Relaxed surfaces of ZnMnS2 (P3m1)

Miller indices refer to the conventional cell with roughly a = 3.9 Å, c = 6.4 Å. A slab's termination, or an adsorbate's site, needn't be the most stable one. Unless it was free, the lattice is the bulk crystal's, which may come from another functional.

A (11-20) slab (8 Mn, 16 S and 8 Zn atoms), relaxed in r2SCAN+rVV10:
32
Lattice="6.3759 0 0 -0.0098 6.6483 0 0 0 27.6854" pbc="T T F"
S 4.031 3.187 6.921
S 0.739 5.598 7.099
Zn 6.111 3.655 7.601
Mn 2.978 5.144 7.585
Mn 3.218 2.236 8.921
Zn 0.043 0.002 9.018
S 4.054 6.645 9.044
S 0.795 2.232 9.077
S 4.063 3.328 10.909
Zn 0.029 3.34 11.003
S 0.79 5.56 10.98
Mn 3.204 5.564 11.008
Mn 3.212 2.25 12.833
Zn 0.03 0.017 12.883
S 4.073 0.02 12.908
S 0.802 2.229 12.895
Zn 0.026 3.341 14.803
S 4.068 3.344 14.777
S 0.797 5.553 14.79
Mn 3.207 5.575 14.853
Zn 0.034 0.016 16.682
S 0.795 2.235 16.706
Mn 3.209 2.24 16.677
S 4.068 0.004 16.776
S 4.059 3.321 18.641
S 0.79 5.556 18.609
Zn 0.038 3.326 18.668
Mn 3.214 5.56 18.764
Zn 6.116 0.331 20.084
Mn 2.983 1.82 20.1
S 0.744 2.273 20.587
S 4.026 6.511 20.764

A (10-10) slab (8 Mn, 16 S and 8 Zn atoms), relaxed in r2SCAN+rVV10 with the first 16 atoms held:
32
Lattice="6.3759 0 0 0 7.6466 0 0 0 25.3659" pbc="T T F"
S 0.756 1.907 10.464
Mn 3.163 1.884 10.475
S 0.756 5.73 10.464
Mn 3.163 5.707 10.475
S 4.028 3.811 11.578
Zn 6.36 3.819 11.574
S 4.028 7.635 11.578
Zn 6.36 7.642 11.574
S 0.751 0.005 13.788
Mn 3.158 0.028 13.799
S 0.751 3.828 13.788
Mn 3.158 3.851 13.799
S 4.023 1.924 14.902
Zn 6.355 1.916 14.899
S 4.023 5.747 14.902
Zn 6.355 5.74 14.899
S 0.622 0.012 7.05
S 0.622 3.835 7.05
Mn 2.841 0.035 7.601
Mn 2.841 3.858 7.601
Zn 0.037 1.923 8.189
S 4.023 1.932 8.228
Zn 0.037 5.747 8.189
S 4.023 5.755 8.228
S 0.747 1.904 17.119
S 0.747 5.728 17.119
Mn 3.209 1.904 17.211
Mn 3.209 5.728 17.211
Zn 5.983 3.816 17.683
Zn 5.983 7.639 17.683
S 3.909 3.813 18.407
S 3.909 7.636 18.407

A (01-13) slab (24 Mn, 48 S and 24 Zn atoms), relaxed in r2SCAN+rVV10 with the first 36 atoms held:
96
Lattice="7.6466 0 0 0 23.6889 0 0 0 25.0164" pbc="T T F"
Mn 1.939 6.08 10.719
Mn 5.763 6.08 10.719
Mn 3.795 17.924 10.719
Mn 7.619 17.924 10.719
S 0.012 5.618 12.042
S 3.835 5.618 12.042
S 1.9 17.462 12.042
S 5.723 17.462 12.042
Zn 1.907 9.68 12.214
Zn 5.73 9.68 12.214
Zn 0.005 21.525 12.214
Zn 3.828 21.525 12.214
S 3.818 11.031 12.265
S 7.642 11.031 12.265
S 1.917 22.876 12.265
S 5.74 22.876 12.265
Mn 3.795 3.278 12.508
Mn 7.619 3.278 12.508
Mn 1.939 15.123 12.508
Mn 5.763 15.123 12.508
S 1.9 2.816 13.831
S 5.723 2.816 13.831
S 0.012 14.661 13.831
S 3.835 14.661 13.831
Zn 0.005 6.879 14.004
Zn 3.828 6.879 14.004
Zn 1.907 18.723 14.004
Zn 5.73 18.723 14.004
S 1.917 8.23 14.054
S 5.74 8.23 14.054
S 3.818 20.074 14.054
S 7.642 20.074 14.054
Mn 1.939 0.477 14.298
Mn 5.763 0.477 14.298
Mn 3.795 12.321 14.298
Mn 7.619 12.321 14.298
Mn 7.6 0.361 8.329
S 4.096 11.52 8.316
S 7.44 11.516 8.29
Mn 1.958 12.206 8.329
S 2.118 23.36 8.29
S 5.462 23.365 8.316
S 1.913 4.924 8.604
S 5.745 4.921 8.603
S 3.813 16.765 8.603
S 7.645 16.769 8.604
Zn 0.007 3.937 9.222
Zn 3.829 3.908 9.163
Zn 1.905 15.782 9.222
Zn 5.729 15.753 9.163
Mn 3.787 9.647 9.613
Mn 7.627 9.584 9.559
Mn 1.931 21.428 9.559
Mn 5.771 21.491 9.613
S 1.908 8.444 10.188
S 5.712 8.449 10.189
S 0.004 20.288 10.188
S 3.846 20.293 10.189
Zn 2.015 0.647 10.424
S 7.638 1.93 10.388
Zn 7.543 12.491 10.424
S 1.921 13.775 10.388
Zn 5.603 0.677 10.454
S 3.801 2.062 10.494
Zn 3.955 12.522 10.454
S 5.757 13.906 10.494
S 0.016 0.082 15.579
S 5.718 11.674 15.573
S 1.896 11.926 15.579
S 3.841 23.519 15.573
Zn 1.918 4.068 15.827
S 0.085 5.481 15.845
S 3.736 5.492 15.845
Zn 7.64 15.912 15.827
S 1.827 17.326 15.845
S 5.822 17.337 15.845
Zn 5.732 4.284 15.986
Zn 3.826 16.129 15.986
Mn 1.944 9.664 16.209
Mn 7.614 21.509 16.209
Mn 5.756 9.218 16.348
Mn 3.802 21.062 16.348
Mn 1.938 7.111 16.941
Mn 7.62 18.955 16.941
Zn 3.834 1.62 16.995
Zn 5.724 13.465 16.995
Zn 7.645 1.793 17.112
Zn 1.913 13.638 17.112
S 0.179 8.743 17.36
S 3.701 8.739 17.371
S 1.733 20.587 17.36
S 5.858 20.583 17.371
S 1.964 2.687 17.678
S 5.691 2.719 17.672
S 7.594 14.532 17.678
S 3.867 14.563 17.672

A (10-12) slab (24 Mn, 48 S and 24 Zn atoms), relaxed in r2SCAN+rVV10 with the first 36 atoms held:
96
Lattice="9.2047 0 0 0 15.2931 0 0 0 28.0954" pbc="T T F"
Zn 2.404 1.916 11.745
Zn 2.404 5.74 11.745
Zn 2.404 9.563 11.745
Zn 2.404 13.386 11.745
S 6.412 3.811 12.361
S 6.412 7.635 12.361
S 6.412 11.458 12.361
S 6.412 15.281 12.361
Mn 7.806 1.884 12.499
Mn 7.806 5.707 12.499
Mn 7.806 9.53 12.499
Mn 7.806 13.354 12.499
S 2.672 0.005 13.07
S 2.672 3.828 13.07
S 2.672 7.651 13.07
S 2.672 11.475 13.07
Zn 4.801 3.819 14.048
Zn 4.801 7.642 14.048
Zn 4.801 11.465 14.048
Zn 4.801 15.288 14.048
S 8.809 1.924 14.664
S 8.809 5.747 14.664
S 8.809 9.57 14.664
S 8.809 13.393 14.664
Mn 0.999 0.028 14.802
Mn 0.999 3.851 14.802
Mn 0.999 7.674 14.802
Mn 0.999 11.498 14.802
S 5.069 1.907 15.373
S 5.069 5.73 15.373
S 5.069 9.553 15.373
S 5.069 13.377 15.373
Zn 7.199 1.916 16.35
Zn 7.199 5.74 16.35
Zn 7.199 9.563 16.35
Zn 7.199 13.386 16.35
S 1.353 0.004 7.518
S 1.352 3.8 7.516
S 1.353 7.651 7.518
S 1.352 11.446 7.516
Zn 6.938 1.924 8.267
Mn 2.309 5.726 8.326
Zn 6.938 9.57 8.267
Mn 2.309 13.373 8.326
S 6.972 4.045 8.412
S 6.966 7.449 8.412
S 6.972 11.692 8.412
S 6.966 15.096 8.412
Mn 2.212 1.904 8.501
Mn 2.212 9.551 8.501
Zn 9.121 3.889 9.321
Zn 9.118 7.571 9.32
Zn 9.121 11.535 9.321
Zn 9.118 15.218 9.32
S 4.021 1.917 10.047
S 3.953 5.739 10.035
S 4.021 9.564 10.047
S 3.953 13.385 10.035
Mn 5.389 3.882 10.193
Mn 5.385 7.622 10.194
Mn 5.389 11.529 10.193
Mn 5.385 15.269 10.194
S 0.272 1.905 10.687
S 0.272 9.552 10.687
S 0.276 5.73 10.754
S 0.276 13.377 10.754
S 2.027 0.061 17.012
S 2.027 7.707 17.012
S 2.038 3.823 17.055
Mn 3.436 5.772 17.124
S 2.038 11.469 17.055
Mn 3.436 13.419 17.124
Mn 3.53 1.901 17.303
Mn 3.53 9.547 17.303
S 7.448 3.843 17.647
S 7.445 7.633 17.612
S 7.448 11.489 17.647
S 7.445 15.28 17.612
Zn 0.345 0.018 18.681
Zn 0.345 7.665 18.681
Zn 0.375 3.74 18.776
Zn 0.375 11.387 18.776
Mn 5.5 4.072 18.994
Mn 5.5 11.719 18.994
Mn 6.962 1.592 19.342
S 4.544 6.141 19.28
Mn 6.962 9.239 19.342
S 4.544 13.787 19.28
S 4.66 2.004 19.461
S 4.66 9.65 19.461
Zn 2.528 5.786 19.916
Zn 2.528 13.433 19.916
S 0.019 1.86 20.045
S 0.019 9.506 20.045
S 0.407 5.715 20.057
S 0.407 13.361 20.057

A (11-20) slab (8 Mn, 16 S and 8 Zn atoms), relaxed in r2SCAN+rVV10:
32
Lattice="6.3759 0 0 -0.0098 6.6483 0 0 0 27.7172" pbc="T T F"
S 4.019 6.495 6.959
S 0.722 2.274 7.094
Mn 2.984 1.868 7.499
Zn 6.113 0.322 7.621
Zn 0.045 3.328 9.026
Mn 3.22 5.538 8.991
S 4.065 3.305 9.051
S 0.791 5.557 9.104
S 4.056 6.639 10.946
Zn 0.03 0.013 11.03
S 0.793 2.232 10.985
Mn 3.205 2.226 10.979
Zn 0.024 3.336 12.891
S 4.067 3.332 12.905
S 0.795 5.548 12.921
Mn 3.205 5.562 12.9
Zn 0.029 0.012 14.827
S 4.072 0.008 14.813
S 0.8 2.223 14.797
Mn 3.21 2.238 14.818
Zn 0.026 3.337 16.688
Mn 3.2 5.549 16.739
S 0.788 5.556 16.733
S 4.061 3.314 16.772
S 0.796 2.232 18.614
Zn 0.05 0.004 18.692
Mn 3.225 2.212 18.727
S 4.06 6.628 18.667
Zn 6.107 3.647 20.095
Mn 2.978 5.191 20.219
S 0.717 5.598 20.624
S 4.024 3.17 20.759

A (10-13) slab (24 Mn, 48 S and 24 Zn atoms), relaxed in r2SCAN+rVV10 with the first 40 atoms held:
96
Lattice="11.977 0 0 -2.5095 15.1319 0 0 0 25.0063" pbc="T T F"
S 11.069 1.806 10.536
S 10.426 5.574 10.547
S 9.814 9.372 10.536
S 9.171 13.14 10.547
Zn 3.394 0.55 10.717
Zn 2.773 4.339 10.712
Zn 2.139 8.116 10.717
Zn 1.518 11.905 10.712
S 2.58 2.364 11.956
S 1.947 6.141 11.961
S 1.326 9.93 11.956
S 0.692 13.707 11.961
Mn 6.905 1.116 12.212
Mn 6.313 4.933 12.186
Mn 5.65 8.682 12.212
Mn 5.059 12.499 12.186
S 7.985 3.237 12.336
S 7.373 7.035 12.325
S 6.73 10.803 12.336
S 6.118 14.601 12.325
Zn 0.332 2.002 12.501
Zn -0.301 5.779 12.505
Zn -0.923 9.568 12.501
Zn -1.556 13.345 12.505
S 0.139 0.028 13.745
S -0.494 3.805 13.749
S -1.115 7.594 13.745
S -1.749 11.371 13.749
Mn 3.872 2.597 13.974
Mn 3.21 6.346 14
Mn 2.618 10.163 13.974
Mn 1.955 13.912 14
S 5.544 0.901 14.124
S 4.932 4.698 14.113
S 4.289 8.466 14.124
S 3.677 12.264 14.113
Zn 9.235 3.442 14.294
Zn 8.613 7.231 14.289
Zn 7.98 11.008 14.294
Zn 7.358 14.797 14.289
S 8.261 3.081 8.301
Zn 8.091 5.204 8.255
S 7.575 7.271 8.293
S 7.006 10.647 8.301
Zn 6.836 12.77 8.255
S 6.32 14.837 8.293
S 2.428 0.382 8.617
S 1.835 4.193 8.594
S 1.174 7.948 8.617
S 0.58 11.759 8.594
Mn 1.069 2.141 9.286
Mn -0.186 9.707 9.286
Mn 0.478 5.871 9.398
Mn -0.776 13.437 9.398
Zn 6.332 2.944 9.457
Zn 5.704 6.788 9.452
Zn 5.077 10.51 9.457
Zn 4.449 14.354 9.451
S 5.07 4.712 10.107
S 3.815 12.278 10.107
S 5.657 0.916 10.154
S 4.402 8.482 10.154
Mn 9.384 3.431 10.48
Mn 8.784 7.299 10.453
Mn 8.129 10.997 10.48
Mn 7.53 14.865 10.453
S 9.012 1.465 15.433
S 8.4 5.251 15.435
S 7.757 9.031 15.433
S 7.145 12.817 15.435
S 2.351 2.34 15.836
S 1.096 9.906 15.836
Mn 1.4 0.111 15.898
Mn 0.673 4.135 15.929
S 1.87 6.126 15.865
Mn 0.145 7.677 15.898
Mn -0.582 11.701 15.929
S 0.615 13.692 15.865
Zn 6.82 0.958 16.277
Zn 6.164 5.033 16.276
Zn 5.565 8.524 16.277
Zn 4.909 12.599 16.276
Zn 4.175 2.635 16.972
Zn 2.92 10.201 16.972
Mn 10.559 1.702 17.213
Mn 9.952 5.564 17.207
Mn 9.304 9.268 17.214
Mn 8.697 13.13 17.207
S 6.221 2.952 17.415
S 4.966 10.518 17.415
S 5.44 6.705 17.496
S 4.184 14.271 17.496
S 0.052 0.034 17.835
S 11.319 3.8 17.82
S -1.203 7.6 17.835
S 10.064 11.365 17.82

A (01-12) slab (12 Mn, 24 S and 12 Zn atoms), relaxed in r2SCAN+rVV10 with the first 18 atoms held:
48
Lattice="7.6466 0 0 0 9.2183 0 0 0 28.075" pbc="T T F"
Mn 3.795 5.008 11.738
Mn 7.619 5.008 11.738
S 1.917 0.948 12.294
S 5.74 0.948 12.294
Zn 0.005 8.831 12.506
Zn 3.828 8.831 12.506
S 1.9 4.812 13.126
S 5.723 4.812 13.126
Mn 1.939 2.607 14.037
Mn 5.763 2.607 14.037
S 3.818 7.765 14.593
S 7.642 7.765 14.593
Zn 1.907 6.43 14.806
Zn 5.73 6.43 14.806
S 0.012 2.411 15.425
S 3.835 2.411 15.425
Mn 3.795 0.207 16.337
Mn 7.619 0.207 16.337
S 1.91 5.811 7.643
S 5.746 5.821 7.646
Mn 7.611 1.139 8.209
S 2.123 0.5 8.367
S 5.476 0.495 8.389
Zn 0.004 4.939 8.421
Zn 3.83 4.923 8.377
Mn 1.953 7.53 9.332
Mn 5.748 7.548 9.33
S 7.636 3.218 9.973
S 3.811 3.363 10.053
Zn 2.024 1.903 10.169
Zn 5.602 1.917 10.183
S 0.003 7.222 10.781
S 3.832 7.223 10.804
S 1.917 5.42 16.918
S 5.741 5.401 16.903
Zn 0 4.1 17.088
Zn 3.829 4.105 17.07
S 1.894 9.205 17.654
S 5.718 9.126 17.799
Mn 1.98 7.161 18.747
Zn 1.859 1.877 18.791
Zn 5.719 1.901 18.86
Mn 5.818 6.811 18.947
S 3.731 3.046 19.23
S 0.012 3.06 19.24
Mn 2.036 4.919 20.013
S 0.223 6.511 20.099
S 3.768 6.574 20.096

A (01-13) slab (24 Mn, 48 S and 24 Zn atoms), relaxed in r2SCAN+rVV10 with the first 32 atoms held:
96
Lattice="7.6466 0 0 0 23.6889 0 0 0 23.6931" pbc="T T F"
S 1.9 8.419 10.719
S 5.723 8.419 10.719
S 0.012 20.264 10.719
S 3.835 20.264 10.719
Zn 1.907 0.637 10.891
Zn 5.73 0.637 10.891
S 3.818 1.988 10.942
S 7.642 1.988 10.942
Zn 0.005 12.482 10.891
Zn 3.828 12.482 10.891
S 1.917 13.833 10.942
S 5.74 13.833 10.942
Mn 1.939 6.08 11.185
Mn 5.763 6.08 11.185
Mn 3.795 17.924 11.185
Mn 7.619 17.924 11.185
S 0.012 5.618 12.508
S 3.835 5.618 12.508
S 1.9 17.462 12.508
S 5.723 17.462 12.508
Zn 1.907 9.68 12.68
Zn 5.73 9.68 12.68
S 3.818 11.031 12.731
S 7.642 11.031 12.731
Zn 0.005 21.525 12.68
Zn 3.828 21.525 12.68
S 1.917 22.876 12.731
S 5.74 22.876 12.731
Mn 3.795 3.278 12.974
Mn 7.619 3.278 12.974
Mn 1.939 15.123 12.974
Mn 5.763 15.123 12.974
S 3.808 2.395 6.935
S 7.631 2.395 6.935
S 1.927 14.239 6.935
S 5.751 14.239 6.935
S 3.812 7.591 7.305
S 7.636 7.591 7.305
S 1.923 19.436 7.305
S 5.746 19.436 7.305
Zn 1.9 6.522 7.838
Zn 5.724 6.522 7.838
Zn 0.011 18.366 7.838
Zn 3.835 18.366 7.838
Mn 3.812 0.45 8.008
Mn 7.635 0.45 8.008
Mn 1.923 12.294 8.008
Mn 5.747 12.294 8.008
Zn 3.82 3.405 8.922
Zn 7.643 3.405 8.922
S 3.822 11.219 8.921
S 7.645 11.219 8.921
Zn 1.915 15.25 8.922
Zn 5.738 15.25 8.922
S 1.913 23.063 8.921
S 5.736 23.063 8.921
S 1.909 4.732 9.247
S 5.733 4.732 9.247
S 0.002 16.576 9.247
S 3.826 16.576 9.247
Mn 3.793 8.845 9.323
Mn 7.616 8.845 9.323
Mn 1.942 20.69 9.323
Mn 5.765 20.69 9.323
S 1.897 2.769 14.291
S 5.72 2.769 14.291
S 0.015 14.613 14.291
S 3.838 14.613 14.291
Zn 3.822 6.779 14.518
Zn 7.646 6.779 14.518
S 1.915 8.15 14.484
S 5.738 8.15 14.484
Zn 1.913 18.623 14.518
Zn 5.736 18.623 14.518
S 3.82 19.994 14.484
S 7.643 19.994 14.484
Mn 1.925 0.433 14.873
Mn 5.748 0.433 14.873
Mn 3.81 12.278 14.873
Mn 7.633 12.278 14.873
Zn 1.91 4.452 15.809
Zn 5.733 4.452 15.809
Mn 2.062 9.997 15.802
Mn 5.885 9.997 15.802
Zn 0.002 16.297 15.809
Zn 3.825 16.297 15.809
Mn 3.673 21.841 15.802
Mn 7.496 21.841 15.802
S 3.82 0.297 16.297
S 7.643 0.297 16.297
S 1.915 12.141 16.297
S 5.738 12.141 16.297
S 3.821 5.487 16.427
S 7.644 5.487 16.427
S 1.914 17.332 16.427
S 5.737 17.332 16.427
